Relaxed structures from a DFT study of a free-standing (110) film of 6 cation layers cut from tetragonal (P42/nmc) Hf0.5Zr0.5O2; indexed on a 3.6 × 3.6 × 5.2 Å cell, Hf and Zr in alternate planes, with 1 × (O replaced by 2 Cl) on each face per 26 Å² cell

They can include metastable forms, forms that only their symmetry keeps from distorting, and reference structures, such as a clean host or a free molecule. Many lattices were held, and may come from another functional. Learned potentials proposed many of the starting structures, and made any amorphous part.

A film (4 Cl, 6 Hf, 22 O and 6 Zr atoms), relaxed in r2SCAN+rVV10:
38
Lattice="5.0625 0 0 0 5.1806 0 0 0 30.2" pbc="T T F"
Cl 3.697 1.527 6.995
Cl 1.356 3.578 7.059
O 3.977 4.238 7.99
Zr 2.491 5.022 8.823
Hf 4.804 2.738 8.882
O 1.147 1.387 9.756
O 3.667 1.241 9.906
O 1.112 3.911 10.091
O 3.618 3.839 10.372
Zr 4.938 0.15 11.229
Hf 2.35 2.417 11.198
O 1.702 0.666 12.17
O 4.202 1.902 12.23
O 1.655 3.279 12.895
O 4.248 4.515 12.977
Hf 4.908 2.756 13.924
Zr 2.387 5.023 13.919
O 3.657 1.234 14.917
O 1.123 1.382 14.886
O 3.654 3.803 15.316
O 1.126 3.95 15.286
Zr 4.918 0.162 16.283
Hf 2.376 2.429 16.278
O 1.716 0.67 17.225
O 4.186 1.906 17.308
O 1.671 3.283 17.972
O 4.232 4.518 18.032
Hf 4.88 2.769 19.004
Zr 2.406 5.035 18.973
O 1.086 1.346 19.831
O 3.642 1.274 20.112
O 1.135 3.944 20.297
O 3.677 3.798 20.446
Hf 2.271 2.447 21.319
Zr 5.022 0.163 21.381
O 1.443 0.949 22.214
Cl 3.886 1.608 23.143
Cl 1.159 3.659 23.205

A film (4 Cl, 6 Hf, 22 O and 6 Zr atoms), relaxed in r2SCAN+rVV10:
38
Lattice="5.0625 0 0 0 5.1806 0 0 0 31.4" pbc="T T F"
Cl 1.449 4.959 7.015
Cl 3.685 2.445 7.561
O 4.199 5.093 8.832
Zr 2.533 4.234 9.014
Hf 4.856 1.598 9.615
O 1.47 0.453 10.219
O 1.242 2.983 10.213
O 3.706 3.054 10.633
O 4.099 0.676 11.246
Hf 2.387 1.738 11.745
Zr 0.239 4.28 11.696
O 0.789 2.526 12.741
O 1.816 5.12 12.696
O 4.351 4.408 13.536
O 3.278 1.887 13.571
Zr 2.757 0.028 14.534
Hf 4.891 2.632 14.56
O 1.248 1.341 15.441
O 1.329 3.924 15.44
O 3.86 1.256 15.961
O 3.779 3.838 15.96
Hf 2.36 2.547 16.841
Zr 0.226 5.152 16.867
O 0.747 3.294 17.83
O 1.818 0.772 17.867
O 4.347 0.059 18.706
O 3.323 2.652 18.659
Zr 2.769 0.901 19.706
Hf 4.918 3.442 19.657
O 1.57 4.502 20.155
O 1.175 2.126 20.769
O 3.773 2.197 21.189
O 4.001 4.727 21.183
Hf 2.325 3.582 21.787
Zr 0.001 0.947 22.387
O 1.666 0.087 22.568
Cl 1.153 2.734 23.84
Cl 3.98 0.215 24.385

A film (4 Cl, 6 Hf, 22 O and 6 Zr atoms), relaxed in r2SCAN+rVV10:
38
Lattice="5.0625 0 0 0 5.1806 0 0 0 30.3" pbc="T T F"
Cl 1.013 1.576 7.016
Cl 3.351 3.587 7.132
O 0.717 4.334 8.104
Hf 5.03 2.758 8.933
Zr 2.285 5.027 8.897
O 3.688 1.27 9.803
O 1.173 1.388 9.947
O 3.666 3.888 10.162
O 1.18 3.851 10.437
Zr 4.938 0.165 11.228
Hf 2.475 2.419 11.29
O 1.789 0.664 12.231
O 4.313 1.927 12.231
O 1.796 3.229 13.032
O 4.315 4.491 12.97
Hf 4.998 2.754 13.98
Zr 2.448 5.014 13.962
O 3.727 1.239 14.929
O 1.198 1.368 14.953
O 3.729 3.814 15.343
O 1.196 3.943 15.368
Zr 4.979 0.168 16.334
Hf 2.466 2.429 16.316
O 1.784 0.692 17.327
O 4.326 1.954 17.264
O 1.781 3.256 18.066
O 4.319 4.519 18.066
Hf 5.004 2.764 19.006
Zr 2.406 5.018 19.069
O 3.71 1.332 19.858
O 1.134 1.295 20.134
O 3.702 3.794 20.35
O 1.155 3.912 20.493
Zr 4.815 0.156 21.398
Hf 2.496 2.425 21.364
O 3.243 0.844 22.188
Cl 0.816 1.597 23.163
Cl 3.536 3.605 23.284

A film (4 Cl, 6 Hf, 22 O and 6 Zr atoms), relaxed in r2SCAN+rVV10:
38
Lattice="5.0625 0 0 0 5.1806 0 0 0 30.3" pbc="T T F"
Cl 0.956 1.574 7.014
Cl 3.303 3.577 7.139
O 0.67 4.335 8.112
Hf 4.988 2.753 8.935
Zr 2.243 5.022 8.903
O 3.647 1.266 9.806
O 1.132 1.384 9.949
O 3.625 3.883 10.166
O 1.14 3.845 10.441
Zr 4.898 0.161 11.229
Hf 2.435 2.414 11.293
O 1.751 0.658 12.232
O 4.275 1.922 12.232
O 1.759 3.223 13.035
O 4.278 4.486 12.971
Hf 4.96 2.749 13.981
Zr 2.411 5.01 13.963
O 3.69 1.235 14.928
O 1.161 1.364 14.953
O 3.692 3.81 15.343
O 1.159 3.939 15.368
Zr 4.942 0.164 16.334
Hf 2.429 2.424 16.316
O 1.747 0.687 17.325
O 4.289 1.95 17.262
O 1.743 3.251 18.065
O 4.281 4.515 18.065
Hf 4.964 2.76 19.004
Zr 2.365 5.013 19.068
O 3.67 1.329 19.855
O 1.092 1.29 20.13
O 3.661 3.789 20.348
O 1.113 3.907 20.491
Zr 4.772 0.152 21.392
Hf 2.454 2.421 21.363
O 3.195 0.834 22.18
Cl 0.768 1.596 23.157
Cl 3.479 3.597 23.286
